Relaxed structures from a DFT study of an adlayer of CH3C on Cu(111)

They can include metastable forms and reference structures, such as a clean host or a free molecule. Learned potentials proposed many of the starting structures, and made any amorphous part.

A slab (C18Cu64H27), relaxed in rev-vdW-DF2 with the first 32 atoms held:
109
Lattice="10.2041 0 0 -5.102 8.837 0 0 0 22.5" pbc="T T F"
Cu 1.276 0.736 6
Cu 3.826 0.736 6
Cu 6.378 0.736 6
Cu 8.929 0.736 6
Cu 0 2.946 6
Cu 2.551 2.946 6
Cu 5.102 2.946 6
Cu 7.653 2.946 6
Cu -1.276 5.155 6
Cu 1.275 5.155 6
Cu 3.826 5.155 6
Cu 6.378 5.155 6
Cu -2.551 7.364 6
Cu 0 7.364 6
Cu 2.551 7.364 6
Cu 5.102 7.364 6
Cu 0 0 8.083
Cu 2.551 0 8.083
Cu 5.102 0 8.083
Cu 7.653 0 8.083
Cu -1.276 2.209 8.083
Cu 1.275 2.209 8.083
Cu 3.826 2.209 8.083
Cu 6.378 2.209 8.083
Cu -2.551 4.418 8.083
Cu 0 4.418 8.083
Cu 2.551 4.418 8.083
Cu 5.102 4.418 8.083
Cu -3.827 6.628 8.083
Cu -1.276 6.628 8.083
Cu 1.276 6.628 8.083
Cu 3.826 6.628 8.083
Cu -1.279 3.668 10.123
Cu 6.35 3.655 10.095
Cu -2.534 5.915 10.07
Cu 5.061 5.893 10.094
Cu -3.835 8.127 10.12
Cu -0.006 1.469 10.192
Cu 2.53 1.461 10.173
Cu 5.075 1.472 10.231
Cu 7.604 1.451 10.171
Cu 1.237 3.713 10.182
Cu 3.794 3.684 10.181
Cu 0.035 5.929 10.153
Cu -1.231 8.124 10.19
Cu 3.782 8.114 10.18
Cu 2.544 5.907 10.251
Cu 1.281 8.11 10.29
Cu 6.452 5.189 12.033
Cu -1.291 5.179 12.119
Cu -2.565 7.329 12.136
Cu 5.123 7.29 12.117
Cu 2.491 2.943 12.215
Cu 7.593 3 12.171
Cu 8.791 0.782 12.292
Cu 5.088 2.979 12.323
Cu 3.722 0.779 12.402
Cu -0.062 2.998 12.367
Cu 1.274 5.111 12.446
Cu 3.861 5.157 12.371
Cu 6.293 0.738 12.525
Cu -0.065 7.385 12.494
Cu 1.124 0.602 12.662
Cu 2.715 7.407 12.755
C 5.379 4.54 13.434
C 8.784 2.28 13.519
C 4.593 8.473 13.528
C 4.943 1.62 13.645
C 1.255 2.326 13.587
C -0.168 5.79 13.555
C -2.509 8.585 13.572
C 2.585 5.71 13.708
C 1.228 8.068 13.787
C 5.81 4.74 14.841
C 8.496 2.328 14.966
C 1.393 2.434 15.049
C -0.567 5.563 14.964
H 6.152 5.776 15
C -2.463 8.241 15.006
C 4.593 8.267 14.994
C 4.809 1.864 15.099
H 6.66 4.089 15.09
H -1.664 5.575 15.07
H 7.509 1.887 15.161
C 2.701 5.398 15.151
H 4.911 7.243 15.247
H 4.19 2.754 15.276
H -1.736 3.363 15.34
H 3.081 4.376 15.283
H -0.222 4.583 15.323
H -3.119 7.391 15.252
H -1.448 7.935 15.29
C 1.229 8.17 15.267
H 2.441 2.321 15.359
H 1.052 3.406 15.431
H 3.604 8.42 15.446
H 0.185 0.098 15.53
H 6.83 0.253 15.607
H 4.341 1.035 15.648
H 0.831 1.672 15.622
H -0.994 1.788 15.608
H 5.769 2.073 15.601
H 5.031 4.546 15.598
H 2.349 0.233 15.675
H 1.744 5.432 15.696
H 3.401 6.067 15.68
H -0.177 6.309 15.678
H 0.224 8.204 15.715
H 1.755 7.345 15.763

A slab (C18Cu64H27), relaxed in rev-vdW-DF2 with the first 32 atoms held:
109
Lattice="10.2041 0 0 -5.102 8.837 0 0 0 22.5" pbc="T T F"
Cu 1.276 0.736 6
Cu 3.826 0.736 6
Cu 6.378 0.736 6
Cu 8.929 0.736 6
Cu 0 2.946 6
Cu 2.551 2.946 6
Cu 5.102 2.946 6
Cu 7.653 2.946 6
Cu -1.276 5.155 6
Cu 1.275 5.155 6
Cu 3.826 5.155 6
Cu 6.378 5.155 6
Cu -2.551 7.364 6
Cu 0 7.364 6
Cu 2.551 7.364 6
Cu 5.102 7.364 6
Cu 0 0 8.083
Cu 2.551 0 8.083
Cu 5.102 0 8.083
Cu 7.653 0 8.083
Cu -1.276 2.209 8.083
Cu 1.275 2.209 8.083
Cu 3.826 2.209 8.083
Cu 6.378 2.209 8.083
Cu -2.551 4.418 8.083
Cu 0 4.418 8.083
Cu 2.551 4.418 8.083
Cu 5.102 4.418 8.083
Cu -3.827 6.628 8.083
Cu -1.276 6.628 8.083
Cu 1.276 6.628 8.083
Cu 3.826 6.628 8.083
Cu 0.006 1.448 10.107
Cu 7.619 1.453 10.102
Cu -1.279 3.687 10.057
Cu 1.302 3.709 10.138
Cu 6.328 3.695 10.108
Cu -2.569 5.927 10.123
Cu 2.524 1.482 10.212
Cu 5.066 1.473 10.216
Cu 3.814 3.699 10.246
Cu 0.035 5.923 10.158
Cu 2.54 5.898 10.25
Cu 5.07 5.911 10.159
Cu -3.83 8.104 10.21
Cu -1.29 8.129 10.214
Cu 1.259 8.115 10.229
Cu 3.792 8.065 10.179
Cu 8.886 0.784 12.129
Cu -0.059 2.945 12.076
Cu 7.683 2.994 12.057
Cu -1.292 5.1 12.08
Cu 6.384 5.141 12.182
Cu 5.077 7.38 12.347
Cu 3.79 0.773 12.432
Cu 6.413 0.762 12.382
Cu 2.535 2.981 12.382
Cu 5.138 2.979 12.393
Cu 3.844 5.186 12.433
Cu -2.568 7.307 12.425
Cu -0.033 7.37 12.376
Cu 1.197 0.775 12.455
Cu 1.219 5.116 12.47
Cu 2.51 7.38 12.478
C 9.963 0.043 13.527
C 6.635 2.354 13.484
C 1.049 3.472 13.517
C -1.251 6.359 13.494
C 3.821 2.324 13.648
C 5.271 5.9 13.561
C 2.537 5.869 13.702
C 1.171 8.167 13.653
C -2.596 8.82 13.655
C 6.975 2.604 14.905
C 0.708 3.195 14.929
C -1.192 5.909 14.904
C 9.583 0.121 14.951
H 8.069 2.606 15.042
C 5.539 5.864 15.014
C 3.892 2.478 15.117
H -0.364 3.362 15.123
H -1.827 5.022 15.068
C 1.011 8.306 15.113
C -2.596 8.718 15.127
H 9.183 1.111 15.217
H 0.912 2.145 15.179
H 6.62 3.588 15.246
H -0.171 5.601 15.166
C 2.568 5.754 15.174
H 6.621 5.872 15.201
H 3.69 8.228 15.165
H 5.38 0.26 15.321
H 4.445 3.391 15.378
H 3.057 4.823 15.496
H 5.148 4.953 15.495
H -3.16 7.84 15.474
H -1.578 8.617 15.532
H 2.065 0.758 15.628
H 4.424 1.66 15.627
H 6.574 1.857 15.611
H 2.907 2.551 15.599
H 1.564 5.748 15.627
H -1.496 6.666 15.646
H 5.106 6.706 15.579
H 0.639 7.401 15.611
H 1.94 8.598 15.631
H 1.254 3.813 15.661
H 3.11 6.576 15.666
H -4.902 8.755 15.658

A slab (C18Cu64H27), relaxed in rev-vdW-DF2 with the first 32 atoms held:
109
Lattice="10.2041 0 0 -5.102 8.837 0 0 0 22.5" pbc="T T F"
Cu 1.276 0.736 6
Cu 3.826 0.736 6
Cu 6.378 0.736 6
Cu 8.929 0.736 6
Cu 0 2.946 6
Cu 2.551 2.946 6
Cu 5.102 2.946 6
Cu 7.653 2.946 6
Cu -1.276 5.155 6
Cu 1.275 5.155 6
Cu 3.826 5.155 6
Cu 6.378 5.155 6
Cu -2.551 7.364 6
Cu 0 7.364 6
Cu 2.551 7.364 6
Cu 5.102 7.364 6
Cu 0 0 8.083
Cu 2.551 0 8.083
Cu 5.102 0 8.083
Cu 7.653 0 8.083
Cu -1.276 2.209 8.083
Cu 1.275 2.209 8.083
Cu 3.826 2.209 8.083
Cu 6.378 2.209 8.083
Cu -2.551 4.418 8.083
Cu 0 4.418 8.083
Cu 2.551 4.418 8.083
Cu 5.102 4.418 8.083
Cu -3.827 6.628 8.083
Cu -1.276 6.628 8.083
Cu 1.276 6.628 8.083
Cu 3.826 6.628 8.083
Cu 5.098 1.448 10.081
Cu -0.012 1.484 10.125
Cu 2.522 1.482 10.116
Cu 7.654 1.473 10.125
Cu 3.8 3.705 10.11
Cu 6.373 3.707 10.109
Cu -1.281 3.743 10.173
Cu 1.253 3.744 10.167
Cu -2.569 5.903 10.232
Cu 5.087 5.884 10.169
Cu -3.814 8.114 10.177
Cu -1.274 8.05 10.175
Cu 1.248 8.052 10.185
Cu 3.785 8.113 10.173
Cu -0.013 5.909 10.327
Cu 2.538 5.902 10.253
Cu 3.804 0.784 12.109
Cu 2.505 2.945 12.143
Cu 5.081 2.859 12.072
Cu 7.643 2.941 12.142
Cu 6.364 0.769 12.159
Cu -0.018 3.047 12.182
Cu 5.074 7.396 12.156
Cu 1.29 0.754 12.285
Cu 8.889 0.759 12.263
Cu 3.839 5.086 12.361
Cu 6.348 5.116 12.358
Cu -2.645 7.386 12.419
Cu -1.309 5.191 12.524
Cu 2.599 7.387 12.459
Cu 1.283 5.182 12.562
Cu -0.033 7.504 12.786
C 5.114 4.114 13.473
C 1.495 8.431 13.635
C -1.585 8.477 13.585
C -2.733 5.907 13.68
C 2.748 5.891 13.686
C -0.776 2.045 13.832
C 0.744 2.063 13.824
C -0.035 5.812 13.833
C -0.027 0.746 13.895
H -1.877 3.624 14.74
H 2.586 2.566 14.817
C 5.154 3.668 14.891
C 3.466 0.052 15.003
C 1.507 2.634 14.984
C 8.627 2.596 14.971
H 7.717 2.013 15.13
H 4.302 3.014 15.136
H 6.068 3.091 15.091
H 1.256 3.691 15.1
C -3.016 5.948 15.136
C 3.034 5.882 15.141
H 4.174 8.041 15.054
C 1.488 8.732 15.086
C 5.037 8.708 15.107
H 4.02 0.99 15.168
H -4.276 8.079 15.17
H 2.438 0.223 15.348
H 6.039 0.826 15.3
C -0.066 5.705 15.311
H 4.097 6.096 15.322
H 6.122 6.154 15.309
H 7.605 0.02 15.493
H 5.133 4.483 15.633
H 2.842 4.899 15.604
H -0.724 4.897 15.662
H -2.806 4.995 15.65
H 2.473 6.633 15.716
H -2.456 6.722 15.677
H 1.002 7.946 15.691
H -1.189 8.152 15.698
H 0.916 5.511 15.757
H -0.437 6.623 15.803
H 1.282 2.117 15.936
H -1.008 2.6 15.919
H -0.143 0.454 16.044

A slab (C18Cu64H27), relaxed in rev-vdW-DF2 with the first 32 atoms held:
109
Lattice="10.2041 0 0 -5.102 8.837 0 0 0 22.5" pbc="T T F"
Cu 1.276 0.736 6
Cu 3.826 0.736 6
Cu 6.378 0.736 6
Cu 8.929 0.736 6
Cu 0 2.946 6
Cu 2.551 2.946 6
Cu 5.102 2.946 6
Cu 7.653 2.946 6
Cu -1.276 5.155 6
Cu 1.275 5.155 6
Cu 3.826 5.155 6
Cu 6.378 5.155 6
Cu -2.551 7.364 6
Cu 0 7.364 6
Cu 2.551 7.364 6
Cu 5.102 7.364 6
Cu 0 0 8.083
Cu 2.551 0 8.083
Cu 5.102 0 8.083
Cu 7.653 0 8.083
Cu -1.276 2.209 8.083
Cu 1.275 2.209 8.083
Cu 3.826 2.209 8.083
Cu 6.378 2.209 8.083
Cu -2.551 4.418 8.083
Cu 0 4.418 8.083
Cu 2.551 4.418 8.083
Cu 5.102 4.418 8.083
Cu -3.827 6.628 8.083
Cu -1.276 6.628 8.083
Cu 1.276 6.628 8.083
Cu 3.826 6.628 8.083
Cu 0.008 1.44 10.084
Cu 7.604 1.487 10.134
Cu -1.314 3.708 10.105
Cu 1.296 3.712 10.081
Cu 5.08 5.896 10.148
Cu 2.517 1.455 10.171
Cu 5.061 1.467 10.207
Cu 3.846 3.706 10.173
Cu 6.365 3.675 10.183
Cu -2.55 5.912 10.193
Cu -0.008 5.927 10.172
Cu 2.548 5.914 10.185
Cu -3.826 8.083 10.198
Cu -1.284 8.12 10.229
Cu 1.261 8.118 10.248
Cu 3.793 8.069 10.157
Cu 0.054 2.925 12.008
Cu 8.874 0.765 12.079
Cu 2.494 2.989 12.162
Cu 1.263 5.126 12.229
Cu 6.352 5.154 12.209
Cu 7.72 2.992 12.314
Cu -1.27 5.136 12.297
Cu 5.053 7.332 12.297
Cu 1.152 0.751 12.424
Cu 3.734 0.778 12.404
Cu 6.381 0.8 12.401
Cu 5.112 2.983 12.39
Cu 3.78 5.145 12.412
Cu -0.032 7.372 12.418
Cu -2.581 7.329 12.451
Cu 2.499 7.417 12.532
C -0.998 3.601 13.423
C 3.673 2.353 13.533
C 4.798 8.804 13.478
C 6.49 2.338 13.602
C 2.431 5.801 13.628
C 5.162 5.884 13.556
C -1.264 6.487 13.629
C 2.447 0.037 13.659
C 1.132 8.23 13.685
C -0.5 3.368 14.803
C 9.42 0.021 14.874
H -0.195 2.322 14.934
H 8.775 0.897 15.024
C 3.521 2.601 14.979
H 0.404 3.963 14.992
C 5.363 5.851 15.017
C 2.3 0.034 15.127
C 6.637 2.554 15.059
C 2.33 5.671 15.096
C -1.281 6.25 15.086
H 3.692 7.984 15.094
C 0.971 8.398 15.145
H 5.214 0.22 15.346
H 2.467 2.734 15.276
H 4.062 3.514 15.255
H 6.77 3.624 15.281
H 6.406 6.091 15.266
H 5.162 4.856 15.446
H -2.121 5.601 15.383
H 1.282 5.614 15.425
H -0.381 5.72 15.421
H 1.734 0.903 15.499
H 7.524 2.044 15.468
H 2.81 4.76 15.466
H -3.332 7.972 15.472
H 6.948 0.025 15.625
H 0 0.066 15.647
H 3.932 1.806 15.624
H -1.228 3.606 15.599
H 4.737 6.556 15.587
H 3.265 0.057 15.658
H 5.786 2.201 15.659
H 2.772 6.506 15.668
H -1.339 7.159 15.694
H 0.781 7.461 15.682

A slab (C20Cu64H30), relaxed in rev-vdW-DF2 with the first 32 atoms held:
114
Lattice="10.2041 0 0 -5.102 8.837 0 0 0 22.5" pbc="T T F"
Cu 1.276 0.736 6
Cu 3.826 0.736 6
Cu 6.378 0.736 6
Cu 8.929 0.736 6
Cu 0 2.946 6
Cu 2.551 2.946 6
Cu 5.102 2.946 6
Cu 7.653 2.946 6
Cu -1.276 5.155 6
Cu 1.275 5.155 6
Cu 3.826 5.155 6
Cu 6.378 5.155 6
Cu -2.551 7.364 6
Cu 0 7.364 6
Cu 2.551 7.364 6
Cu 5.102 7.364 6
Cu 0 0 8.083
Cu 2.551 0 8.083
Cu 5.102 0 8.083
Cu 7.653 0 8.083
Cu -1.276 2.209 8.083
Cu 1.275 2.209 8.083
Cu 3.826 2.209 8.083
Cu 6.378 2.209 8.083
Cu -2.551 4.418 8.083
Cu 0 4.418 8.083
Cu 2.551 4.418 8.083
Cu 5.102 4.418 8.083
Cu -3.827 6.628 8.083
Cu -1.276 6.628 8.083
Cu 1.276 6.628 8.083
Cu 3.826 6.628 8.083
Cu 7.631 1.459 10.145
Cu 6.358 3.689 10.124
Cu 5.088 5.889 10.13
Cu 3.794 8.113 10.147
Cu 0.017 1.496 10.21
Cu 2.542 1.464 10.178
Cu 5.098 1.468 10.181
Cu -1.258 3.694 10.159
Cu 1.253 3.694 10.183
Cu 3.792 3.675 10.164
Cu -2.553 5.901 10.162
Cu -0.004 5.907 10.175
Cu 2.539 5.91 10.187
Cu -3.817 8.126 10.152
Cu -1.267 8.105 10.173
Cu 1.273 8.109 10.193
Cu 7.614 2.956 12.131
Cu 5.084 7.353 12.125
Cu 8.871 0.729 12.24
Cu 6.376 5.165 12.249
Cu 3.812 0.751 12.29
Cu 2.501 2.924 12.251
Cu 5.087 2.951 12.26
Cu -1.287 5.186 12.279
Cu 1.282 5.156 12.305
Cu 3.818 5.154 12.267
Cu -2.549 7.355 12.265
Cu 0.014 7.381 12.308
Cu 6.389 0.76 12.445
Cu 2.582 7.391 12.448
Cu 1.26 0.676 12.632
Cu -0.062 2.988 12.628
C 8.64 2.107 13.536
C 5.123 4.432 13.49
C -2.587 5.89 13.513
C 4.829 8.653 13.533
C 5.007 1.56 13.561
C -0.023 4.695 13.619
C 2.59 5.806 13.569
C -2.332 8.688 13.607
C 1.379 2.287 13.718
C 1.256 8.09 13.668
C 5.185 4.468 14.95
C 4.906 1.723 15.011
C 8.322 2.137 14.971
C 2.678 5.628 15.019
C -2.638 5.856 14.972
C 4.715 8.376 14.973
C -0.062 4.845 15.074
C 1.285 8.113 15.148
C -2.229 8.582 15.062
C 1.414 2.31 15.19
H 7.733 3.033 15.224
H 5.174 7.407 15.223
H 7.725 1.268 15.265
H 4.039 2.339 15.269
H 6.077 3.969 15.342
H 2.78 4.569 15.273
H 5.198 5.491 15.341
H -0.144 5.905 15.348
H -1.349 7.988 15.34
H 3.669 8.327 15.293
H 5.793 2.2 15.447
H 4.345 3.984 15.447
H -2.649 4.834 15.364
H -3.529 6.352 15.371
H -0.904 4.322 15.543
H 3.531 6.159 15.461
H -1.795 6.341 15.457
H -3.102 8.111 15.526
H 0.084 0.291 15.629
H 6.405 0.285 15.562
H 2.999 0.701 15.562
H 4.773 0.795 15.557
H 1.417 1.313 15.64
H -1.007 2.134 15.645
H 0.54 2.787 15.643
H 2.293 2.832 15.61
H 0.831 4.484 15.574
H 1.805 5.973 15.564
H 0.426 7.613 15.64
H 2.173 7.649 15.579

A slab (C20Cu64H30), relaxed in rev-vdW-DF2 with the first 32 atoms held:
114
Lattice="10.2041 0 0 -5.102 8.837 0 0 0 22.5" pbc="T T F"
Cu 1.276 0.736 6
Cu 3.826 0.736 6
Cu 6.378 0.736 6
Cu 8.929 0.736 6
Cu 0 2.946 6
Cu 2.551 2.946 6
Cu 5.102 2.946 6
Cu 7.653 2.946 6
Cu -1.276 5.155 6
Cu 1.275 5.155 6
Cu 3.826 5.155 6
Cu 6.378 5.155 6
Cu -2.551 7.364 6
Cu 0 7.364 6
Cu 2.551 7.364 6
Cu 5.102 7.364 6
Cu 0 0 8.083
Cu 2.551 0 8.083
Cu 5.102 0 8.083
Cu 7.653 0 8.083
Cu -1.276 2.209 8.083
Cu 1.275 2.209 8.083
Cu 3.826 2.209 8.083
Cu 6.378 2.209 8.083
Cu -2.551 4.418 8.083
Cu 0 4.418 8.083
Cu 2.551 4.418 8.083
Cu 5.102 4.418 8.083
Cu -3.827 6.628 8.083
Cu -1.276 6.628 8.083
Cu 1.276 6.628 8.083
Cu 3.826 6.628 8.083
Cu 6.375 3.678 10.146
Cu -0.01 5.878 10.127
Cu -1.307 8.112 10.124
Cu 1.276 8.124 10.127
Cu 2.515 1.471 10.175
Cu 5.082 1.478 10.157
Cu 7.659 1.469 10.185
Cu -1.27 3.674 10.181
Cu 1.24 3.68 10.181
Cu 3.794 3.687 10.15
Cu -2.559 5.895 10.157
Cu 2.537 5.907 10.158
Cu 5.091 5.917 10.15
Cu -3.838 8.131 10.179
Cu 3.815 8.136 10.176
Cu -0.014 1.482 10.369
Cu -0.02 7.376 12.091
Cu 2.513 2.942 12.222
Cu 7.651 2.949 12.222
Cu 5.075 2.956 12.248
Cu 6.364 5.162 12.248
Cu 5.082 7.399 12.219
Cu 3.81 0.719 12.256
Cu 6.318 0.754 12.275
Cu -1.274 5.189 12.267
Cu 1.283 5.194 12.276
Cu 3.814 5.172 12.25
Cu -2.559 7.344 12.265
Cu 2.506 7.385 12.268
Cu 8.866 0.712 12.746
Cu -0.032 3.013 12.746
Cu 1.305 0.734 12.753
C 5.039 1.514 13.498
C 5.085 4.429 13.48
C -2.58 5.864 13.499
C 2.589 5.915 13.504
C 0.006 4.782 13.625
C -2.274 8.646 13.619
C 2.211 8.7 13.626
C 8.654 2.343 13.763
C 1.488 2.389 13.766
C 5.098 8.565 13.763
C 5.083 4.431 14.943
C 4.956 1.648 14.95
C -2.656 5.729 14.952
C 2.73 5.922 14.958
C 0.064 5.089 15.058
C -2.051 8.449 15.054
C 1.912 8.598 15.058
H 4.034 2.165 15.236
C 8.5 2.395 15.228
C 1.599 2.49 15.232
H -2.645 4.672 15.238
H 0.056 6.181 15.211
H -1.104 7.908 15.221
H 0.967 8.051 15.21
C 5.124 8.412 15.228
H 3.636 6.461 15.255
H 5.786 2.233 15.357
H 4.219 3.909 15.368
H 5.966 3.947 15.371
H 2.814 4.911 15.37
H 5.06 5.441 15.367
H 6.628 6.158 15.36
H 4.971 0.708 15.495
H 6.908 0.728 15.546
H 7.465 2.617 15.535
H -1.847 6.21 15.495
H 1.903 6.384 15.489
H 5.437 7.403 15.543
H -2.838 7.876 15.54
H 3.135 0.533 15.635
H 2.32 3.262 15.553
H -0.777 4.707 15.641
H 0.952 4.699 15.551
H 2.66 8.062 15.647
H 0.685 0.286 15.744
H 8.793 1.469 15.747
H 1.95 1.56 15.697
H 0.65 2.712 15.745
H -1.092 3.177 15.695
H 4.142 8.566 15.693

A slab (C20Cu64H30), relaxed in rev-vdW-DF2 with the first 32 atoms held:
114
Lattice="10.2041 0 0 -5.102 8.837 0 0 0 22.5" pbc="T T F"
Cu 1.276 0.736 6
Cu 3.826 0.736 6
Cu 6.378 0.736 6
Cu 8.929 0.736 6
Cu 0 2.946 6
Cu 2.551 2.946 6
Cu 5.102 2.946 6
Cu 7.653 2.946 6
Cu -1.276 5.155 6
Cu 1.275 5.155 6
Cu 3.826 5.155 6
Cu 6.378 5.155 6
Cu -2.551 7.364 6
Cu 0 7.364 6
Cu 2.551 7.364 6
Cu 5.102 7.364 6
Cu 0 0 8.083
Cu 2.551 0 8.083
Cu 5.102 0 8.083
Cu 7.653 0 8.083
Cu -1.276 2.209 8.083
Cu 1.275 2.209 8.083
Cu 3.826 2.209 8.083
Cu 6.378 2.209 8.083
Cu -2.551 4.418 8.083
Cu 0 4.418 8.083
Cu 2.551 4.418 8.083
Cu 5.102 4.418 8.083
Cu -3.827 6.628 8.083
Cu -1.276 6.628 8.083
Cu 1.276 6.628 8.083
Cu 3.826 6.628 8.083
Cu 7.631 1.488 10.111
Cu 1.25 3.682 10.139
Cu 6.359 3.692 10.14
Cu -0.036 5.915 10.13
Cu 5.07 5.889 10.134
Cu 3.821 8.087 10.126
Cu 0.029 1.484 10.163
Cu 2.563 1.472 10.189
Cu 5.086 1.458 10.173
Cu -1.298 3.696 10.159
Cu 3.804 3.691 10.207
Cu -2.567 5.934 10.183
Cu 2.557 5.896 10.19
Cu -3.8 8.13 10.215
Cu -1.267 8.139 10.217
Cu 1.291 8.087 10.174
Cu 8.921 0.701 12.092
Cu 1.248 5.174 12.143
Cu 6.415 0.718 12.236
Cu 7.604 2.959 12.25
Cu 6.272 5.206 12.177
Cu 5.11 7.385 12.156
Cu -0.089 2.947 12.289
Cu 2.435 3.024 12.281
Cu 5.103 2.982 12.265
Cu -1.338 5.152 12.275
Cu 0.037 7.338 12.27
Cu 3.752 5.1 12.422
Cu -2.534 7.391 12.437
Cu 1.22 0.712 12.464
Cu 3.867 0.792 12.55
Cu 2.596 7.325 12.452
C 6.402 2.159 13.496
C 3.761 2.498 13.541
C -1.379 3.69 13.525
C 1.169 8.189 13.518
C 1.147 2.299 13.575
C -1.159 6.543 13.561
C 2.518 0.004 13.724
C 4.954 6.135 13.861
C 4.119 7.448 13.91
C 3.493 6.136 14.216
H -3.248 5.984 14.571
H 8.864 0.575 14.703
H 0.31 0.016 14.808
C 5.942 5.843 14.948
C 4.379 8.528 14.916
C 6.4 2.067 14.963
C 1.023 2.511 15.026
C 3.784 2.926 14.953
C -1.509 3.659 14.985
C -0.929 6.394 15.01
C 1.263 8.119 14.977
H 4.667 3.534 15.149
H 2.938 3.565 15.171
H -0.042 5.766 15.183
C -2.546 8.746 15.208
H 5.55 1.496 15.336
H 7.295 1.561 15.345
H 0.979 3.584 15.266
H 7.78 4.165 15.311
H 5.853 4.81 15.307
H 1.259 7.086 15.31
H 0.116 2.048 15.43
H 8.649 2.638 15.377
H 2.176 8.573 15.368
H 6.366 3.035 15.477
H -0.688 4.135 15.523
H -0.746 7.332 15.524
H 0.43 8.617 15.498
H 3.524 0.225 15.639
H 1.839 2.119 15.628
C 3.055 5.8 15.625
H -1.757 5.928 15.56
H -2.729 7.725 15.552
H 1.798 0.504 15.726
H 3.79 2.114 15.704
H 2.076 5.302 15.668
H 5.791 6.497 15.826
H 4.21 8.223 15.966
H 3.776 5.138 16.122
H 2.987 6.7 16.252

A slab (C20Cu64H30), relaxed in rev-vdW-DF2 with the first 32 atoms held:
114
Lattice="10.2041 0 0 -5.102 8.837 0 0 0 22.5" pbc="T T F"
Cu 1.276 0.736 6
Cu 3.826 0.736 6
Cu 6.378 0.736 6
Cu 8.929 0.736 6
Cu 0 2.946 6
Cu 2.551 2.946 6
Cu 5.102 2.946 6
Cu 7.653 2.946 6
Cu -1.276 5.155 6
Cu 1.275 5.155 6
Cu 3.826 5.155 6
Cu 6.378 5.155 6
Cu -2.551 7.364 6
Cu 0 7.364 6
Cu 2.551 7.364 6
Cu 5.102 7.364 6
Cu 0 0 8.083
Cu 2.551 0 8.083
Cu 5.102 0 8.083
Cu 7.653 0 8.083
Cu -1.276 2.209 8.083
Cu 1.275 2.209 8.083
Cu 3.826 2.209 8.083
Cu 6.378 2.209 8.083
Cu -2.551 4.418 8.083
Cu 0 4.418 8.083
Cu 2.551 4.418 8.083
Cu 5.102 4.418 8.083
Cu -3.827 6.628 8.083
Cu -1.276 6.628 8.083
Cu 1.276 6.628 8.083
Cu 3.826 6.628 8.083
Cu 0.006 1.516 10.131
Cu 7.601 1.485 10.112
Cu 6.349 3.652 10.127
Cu -2.533 5.917 10.13
Cu 5.07 5.914 10.104
Cu 3.801 8.083 10.137
Cu 2.527 1.482 10.192
Cu 5.05 1.464 10.197
Cu -1.297 3.688 10.183
Cu 1.264 3.698 10.21
Cu 3.808 3.688 10.216
Cu 0.01 5.894 10.203
Cu 2.533 5.895 10.198
Cu -3.835 8.105 10.164
Cu -1.291 8.121 10.194
Cu 1.26 8.105 10.183
Cu 8.875 0.793 12.059
Cu 6.363 5.142 12.055
Cu 6.377 0.745 12.289
Cu 1.181 0.778 12.304
Cu 7.633 2.969 12.299
Cu -1.324 5.173 12.287
Cu 3.865 5.169 12.316
Cu -0.021 7.379 12.307
Cu 5.071 7.384 12.31
Cu 3.735 0.741 12.413
Cu -0.031 2.977 12.376
Cu 2.526 2.972 12.365
Cu 5.09 2.963 12.381
Cu 1.326 5.183 12.423
Cu -2.596 7.344 12.356
Cu 2.538 7.409 12.359
C 9.984 0.082 13.441
C 5.276 5.858 13.452
C 6.418 2.19 13.57
C 3.797 2.26 13.634
C -1.35 3.738 13.58
C 1.248 3.668 13.648
C 2.675 5.947 13.636
C -1.261 6.591 13.557
C 1.215 8.166 13.566
C -2.732 8.823 13.612
C 9.583 0.251 14.846
H 8.491 0.303 14.88
H 6.762 5.632 14.9
C 5.671 5.689 14.858
C 6.528 2.18 15.029
C -1.476 3.752 15.036
C -1.16 6.553 15.017
C 1.108 8.214 15.026
C 3.775 2.266 15.1
C 1.273 3.66 15.114
C 2.866 5.979 15.099
C -2.922 8.79 15.076
H -0.248 1.19 15.284
H 5.291 4.753 15.297
H -0.27 5.985 15.316
H 0.218 8.785 15.32
H 1.565 0.786 15.44
H 7.519 1.862 15.358
H 7.733 4.067 15.354
H 3.357 6.906 15.424
H -3.413 7.864 15.399
H 5.852 1.508 15.538
H 2.775 2.163 15.507
H 0.833 2.745 15.546
H -1.274 2.771 15.489
H 4.215 3.183 15.529
H 6.324 3.162 15.477
H 2.273 3.764 15.52
H 3.483 5.147 15.461
H -2.018 6.103 15.534
H 5.355 6.502 15.54
H 0.984 7.238 15.485
H -1.038 7.532 15.47
H 4.794 8.277 15.532
H 1.967 8.665 15.542
H 3.112 0.022 15.648
H 4.31 1.425 15.555
H -0.807 4.426 15.551
H 0.739 4.502 15.568
H 1.935 5.907 15.673
